Relaxed point defects in Sc3Ge2 (P4/mbm)

Each is one defect in a periodic cell, named by the atoms that it adds and removes. Nearby atoms may have rearranged, and its site needn't be the most stable one. Unless it was free, the lattice is the bulk crystal's, which may come from another functional.

One interstitial N atom (Ge8NSc12, net moment 1.3 μB), relaxed in r2SCAN with the lattice free:
21
Lattice="0 0 -8.0334 -7.0586 -0.0001 20.0835 0 7.0587 -20.0834" pbc="T T T"
Ge -0.891 4.53 -16.008
Sc -2.322 5.957 -14.046
Ge -0.891 4.53 -12.083
Ge -4.482 6.265 -12.083
Sc -1.427 2.488 -10.029
Sc -2.44 5.729 -10.029
Sc -0.024 0.073 -8.021
Sc -3.553 3.602 -7.961
Ge -4.482 6.265 -7.975
Sc -1.198 2.371 -6.012
Sc -3.553 3.602 -4.064
Sc -0.024 0.073 -4.004
N -3.553 3.602 -1.996
Sc -5.68 4.716 -1.996
Ge -2.625 0.939 0.058
Sc -5.909 4.833 2.021
Ge -2.625 0.939 3.983
Ge -6.216 2.674 3.983
Sc -4.667 1.475 6.038
Ge -6.216 2.674 8.092
Sc -4.785 1.247 10.054

One interstitial Cl atom (ClGe32Sc48, net moment 7.3 μB), relaxed in r2SCAN with the lattice free:
81
Lattice="7.1042 7.1042 7.9875 7.1042 -7.1042 7.9875 28.4168 0 15.9749" pbc="T T T"
Ge 4.472 0.922 3.991
Sc 8.322 -2.316 5.98
Sc 9.422 1.215 5.991
Sc 5.89 2.315 5.98
Ge 8.036 -4.452 7.939
Ge 9.734 -0.922 7.993
Ge 11.568 0.911 7.993
Ge 8.028 2.634 7.979
Sc 9.466 -5.861 9.979
Sc 11.884 -1.219 9.979
Sc 9.43 1.222 9.979
Sc 12.991 2.326 9.979
Sc 11.841 5.886 9.979
Ge 15.132 -4.477 11.964
Sc 10.666 -3.55 11.982
Sc 17.76 -3.545 11.982
Ge 13.299 -2.643 11.965
Ge 16.853 -0.911 11.965
Sc 14.21 0 11.985
Ge 11.568 0.911 11.965
Ge 18.687 0.921 11.964
Ge 15.121 2.642 11.965
Sc 10.661 3.544 11.982
Sc 17.755 3.549 11.982
Ge 13.289 4.476 11.965
Sc 15.451 -2.367 13.947
Sc 16.577 1.24 13.947
Sc 12.97 2.366 13.947
Sc 20.074 -4.738 13.999
Sc 22.53 -2.316 13.978
Sc 18.999 -1.216 13.967
Sc 23.63 1.215 13.967
Sc 20.099 2.315 13.978
Sc 18.948 5.863 13.999
Sc 14.21 0 15.583
Ge 16.863 -0.93 15.927
Ge 25.766 0.93 15.927
Ge 22.226 -4.462 15.98
Sc 17.765 -3.56 15.963
Ge 20.393 -2.628 15.981
Ge 23.949 -0.923 15.967
Sc 21.315 0 15.985
Ge 18.68 0.922 15.967
Ge 22.236 2.627 15.981
Sc 17.77 3.555 15.963
Ge 20.404 4.461 15.98
Sc 23.641 -5.886 17.966
Sc 27.201 -4.736 17.966
Sc 22.537 -2.324 17.966
Sc 26.058 -1.243 17.966
Cl 28.419 0 17.966
Sc 23.684 1.218 17.966
Sc 20.092 2.323 17.966
Sc 27.176 2.36 17.966
Sc 22.533 4.777 17.966
Sc 21.315 0 19.948
Ge 29.341 -4.47 19.966
Ge 27.489 -2.653 20.006
Ge 23.949 -0.923 19.966
Ge 31.071 -0.93 20.006
Ge 25.766 0.93 20.006
Ge 29.349 2.652 20.006
Ge 27.496 4.469 19.966
Sc 28.419 0 20.35
Sc 29.659 -2.367 21.986
Sc 33.207 -1.216 21.966
Sc 30.785 1.24 21.986
Sc 28.419 0 23.948
Ge 34.593 4.451 23.914
Sc 31.968 -3.545 23.951
Ge 34.601 -2.635 23.954
Ge 31.061 -0.911 23.968
Sc 35.523 0 23.972
Ge 32.895 0.921 23.968
Sc 31.963 3.549 23.951
Sc 36.741 -2.369 25.954
Sc 33.199 -1.223 25.954
Sc 36.766 4.744 25.954
Ge 38.151 -0.922 27.939
Sc 35.523 0 27.936
Sc 40.261 -1.241 29.922

One interstitial B atom (BGe32Sc48, net moment 8.3 μB), relaxed in r2SCAN with the lattice free:
81
Lattice="7.0893 7.0893 8.0032 7.0893 -7.0893 8.0032 28.3571 0 16.0063" pbc="T T T"
Ge 4.455 0.878 4.059
Sc 5.887 2.301 6.04
Ge 7.962 -4.468 7.935
Ge 9.706 -0.886 7.935
Sc 14.158 -0.013 8.019
Ge 11.529 0.897 7.99
Ge 8 2.627 8.008
Sc 10.625 3.541 8.007
Sc 9.504 -5.684 9.999
Sc 12.761 -4.67 9.999
B 10.625 -3.549 9.999
Sc 11.746 -1.413 9.999
Sc 9.419 1.206 9.999
Sc 16.489 1.208 9.999
Sc 12.93 2.309 9.999
Sc 11.831 5.875 9.999
Ge 15.07 -4.453 12.007
Ge 16.8 -0.923 11.989
Sc 14.158 -0.013 11.978
Ge 11.529 0.897 12.007
Ge 18.628 0.897 11.985
Ge 15.07 2.626 11.985
Sc 10.625 3.541 11.99
Ge 13.25 4.454 11.989
Ge 13.288 -2.629 12.062
Sc 16.485 -5.85 13.985
Sc 20.015 -4.777 14.015
Sc 15.413 -2.32 14.015
Sc 22.452 -2.309 14.044
Sc 18.943 -1.248 13.985
Sc 16.475 1.189 13.957
Sc 23.575 1.24 14.015
Sc 12.926 2.312 13.985
Sc 20.066 2.301 13.957
Sc 15.363 4.78 13.957
Sc 17.714 3.541 15.766
Ge 18.634 0.878 15.938
Ge 20.377 4.46 15.938
Ge 22.16 -4.463 16.016
Sc 24.803 -3.549 16.012
Ge 20.34 -2.635 16.012
Ge 16.81 -0.905 15.993
Ge 23.889 -0.905 16.016
Sc 21.25 0.008 16.022
Sc 28.36 0.005 16.022
Ge 25.717 0.915 16.012
Ge 22.16 2.636 15.993
Sc 24.803 3.541 16.011
Sc 22.471 -2.324 18.002
Sc 26.028 -1.216 18.002
Sc 23.572 1.235 18.002
Sc 27.138 2.335 18.002
Sc 22.469 4.746 18.002
Sc 26.035 5.846 18.002
Ge 29.267 -4.462 19.992
Sc 24.803 -3.549 19.991
Ge 27.447 -2.634 19.988
Ge 23.889 -0.905 19.988
Ge 30.988 -0.905 20.01
Sc 21.25 0.008 19.981
Sc 28.36 0.005 19.981
Ge 25.717 0.915 19.992
Sc 24.803 3.541 19.993
Ge 27.447 4.445 20.01
Ge 29.23 2.621 20.066
Sc 31.893 3.541 20.237
Sc 29.592 -2.32 21.988
Sc 26.043 -1.197 21.96
Sc 33.122 -1.248 22.018
Sc 30.653 1.189 22.047
Sc 33.132 5.892 22.047
Ge 34.537 -2.644 23.997
Ge 30.979 -0.923 24.015
Sc 35.446 -0.016 24.026
Ge 32.807 0.897 24.019
Ge 34.537 4.455 24.019
Sc 36.846 -2.428 26.005
Sc 34.225 2.316 26.005
Sc 36.677 4.772 26.005
Sc 35.446 -0.016 27.984
Ge 38.063 -0.886 28.069

One interstitial O atom (Ge32OSc48, net moment 7.7 μB), relaxed in r2SCAN with the lattice free:
81
Lattice="7.0869 7.0869 7.9673 7.0869 -7.0869 7.9673 28.3476 0 15.9347" pbc="T T T"
Ge 4.441 0.882 4.013
Sc 5.835 -4.779 5.977
Sc 8.266 -2.333 5.97
Sc 9.383 1.21 5.977
Sc 5.853 2.303 5.985
Ge 7.957 -4.484 7.941
Ge 9.678 -0.912 7.941
Sc 14.142 -0.011 7.98
Ge 11.521 0.891 7.971
Ge 7.974 2.611 7.975
Sc 10.603 3.529 7.982
Sc 9.443 -5.787 9.961
Sc 12.832 -4.718 9.961
O 10.603 -3.558 9.961
Sc 15.347 -2.348 9.961
Sc 11.763 -1.329 9.961
Sc 9.393 1.185 9.961
Sc 16.472 1.206 9.961
Sc 12.924 2.307 9.961
Sc 11.813 5.872 9.961
Ge 16.773 -0.929 11.947
Sc 14.142 -0.011 11.942
Ge 13.232 4.446 11.947
Sc 14.151 7.076 11.942
Ge 15.053 -4.476 11.951
Ge 13.25 -2.633 11.981
Ge 11.521 0.891 11.951
Ge 18.601 0.897 11.951
Ge 15.058 2.617 11.951
Sc 17.69 3.529 11.952
Sc 20.009 -4.779 13.945
Sc 15.371 -2.338 13.945
Sc 18.91 -1.24 13.944
Sc 16.464 1.192 13.937
Sc 23.557 1.21 13.945
Sc 20.027 2.303 13.937
Sc 18.916 5.865 13.937
Sc 22.44 -2.333 13.952
Ge 22.145 -4.47 15.938
Sc 24.777 -3.558 15.937
Ge 20.319 -2.641 15.942
Ge 16.773 -0.921 15.938
Ge 23.866 -0.927 15.938
Sc 21.238 -0.011 15.948
Sc 28.325 -0.019 15.948
Ge 18.615 0.882 15.909
Ge 25.694 0.899 15.942
Ge 22.14 2.611 15.938
Sc 17.69 3.529 15.894
Sc 24.777 3.529 15.95
Ge 20.336 4.454 15.909
Sc 27.099 -4.777 17.928
Sc 22.455 -2.34 17.928
Sc 29.543 -2.337 17.928
Sc 25.995 -1.236 17.928
Sc 23.555 1.207 17.928
Sc 27.12 2.318 17.928
Sc 25.999 5.85 17.928
Ge 29.235 -4.476 19.915
Ge 27.409 -2.647 19.918
Ge 23.866 -0.927 19.918
Ge 30.946 -0.921 19.918
Sc 28.325 -0.019 19.909
Ge 25.694 0.899 19.915
Ge 29.217 2.603 19.948
Sc 24.777 3.529 19.907
Ge 27.414 4.446 19.918
Sc 28.316 7.068 19.909
Sc 31.864 3.529 19.963
Sc 29.545 -2.338 21.912
Sc 33.084 -1.24 21.912
Sc 30.638 1.192 21.92
Sc 33.089 5.865 21.92
Ge 34.501 -2.641 23.906
Ge 30.947 -0.929 23.909
Sc 35.403 -0.019 23.915
Ge 32.775 0.897 23.906
Ge 34.496 4.44 23.906
Sc 36.722 -2.398 25.896
Ge 38.026 -0.912 27.915
Sc 38.951 3.529 27.874

One interstitial S atom (Ge32SSc48, net moment 8.7 μB), relaxed in r2SCAN with the lattice free:
81
Lattice="7.0986 7.0986 8.0046 7.0986 -7.0986 8.0045 28.3943 0 16.0091" pbc="T T T"
Sc 2.34 1.208 2.006
Ge 4.482 0.838 4.068
Sc 9.431 1.2 5.999
Sc 5.917 2.263 6.039
Ge 7.982 -4.524 7.949
Ge 9.719 -0.926 7.949
Ge 11.568 0.865 8.007
Ge 8.022 2.588 8.022
Sc 10.65 3.505 8.036
Sc 12.947 -4.805 10.011
S 10.65 -3.593 10.011
Sc 11.861 -1.296 10.011
Sc 9.433 1.14 10.011
Sc 16.531 1.18 10.011
Sc 12.97 2.276 10.011
Sc 11.867 5.87 10.011
Ge 15.109 -4.511 12.015
Ge 16.832 -0.966 12
Sc 14.2 -0.041 12.012
Ge 11.568 0.865 12.015
Ge 18.66 0.863 12.001
Ge 15.106 2.594 12.001
Sc 10.65 3.505 11.985
Sc 17.748 3.505 12.02
Ge 13.277 4.422 12
Sc 14.202 7.053 12.012
Ge 13.317 -2.663 12.072
Sc 20.053 -4.812 14.023
Sc 15.443 -2.375 14.023
Sc 22.482 -2.352 14.044
Sc 18.967 -1.288 14.003
Sc 16.507 1.14 13.982
Sc 23.629 1.2 14.023
Sc 12.955 2.287 14.003
Sc 20.114 2.263 13.982
Sc 15.383 4.747 13.982
Sc 17.748 3.505 15.653
Ge 22.205 -4.505 16.026
Ge 20.376 -2.677 16.026
Ge 16.831 -0.954 16.011
Ge 23.935 -0.951 16.026
Sc 21.301 -0.046 16.015
Ge 18.679 0.838 15.954
Ge 25.764 0.878 16.026
Ge 22.207 2.587 16.011
Sc 24.847 3.505 16.041
Ge 20.416 4.436 15.954
Sc 21.299 7.058 16.015
Sc 22.522 -2.376 18.015
Sc 26.065 -1.268 18.015
Sc 23.618 1.185 18.015
Sc 27.212 2.288 18.015
Sc 22.482 4.722 18.015
Sc 26.076 5.825 18.015
Ge 29.318 -4.51 20.004
Ge 27.489 -2.682 20.005
Ge 23.935 -0.951 20.005
Ge 31.028 -0.954 20.02
Sc 28.395 -0.047 20.016
Ge 25.764 0.878 20.004
Sc 24.847 3.505 19.99
Ge 27.487 4.423 20.02
Sc 28.393 7.056 20.016
Ge 29.278 2.574 20.077
Sc 31.945 3.505 20.378
Sc 29.64 -2.375 22.008
Sc 33.164 -1.288 22.028
Sc 26.089 -1.228 21.987
Sc 30.704 1.14 22.049
Sc 33.187 5.87 22.049
Ge 34.585 -2.676 24.016
Ge 31.029 -0.966 24.031
Sc 35.491 -0.043 24.019
Ge 32.857 0.863 24.03
Sc 31.945 3.505 24.011
Ge 34.588 4.417 24.03
Sc 35.493 7.051 24.019
Sc 36.747 -2.382 26.02
Sc 34.271 2.287 26.02
Sc 36.724 4.734 26.02
Ge 38.113 -0.926 28.082
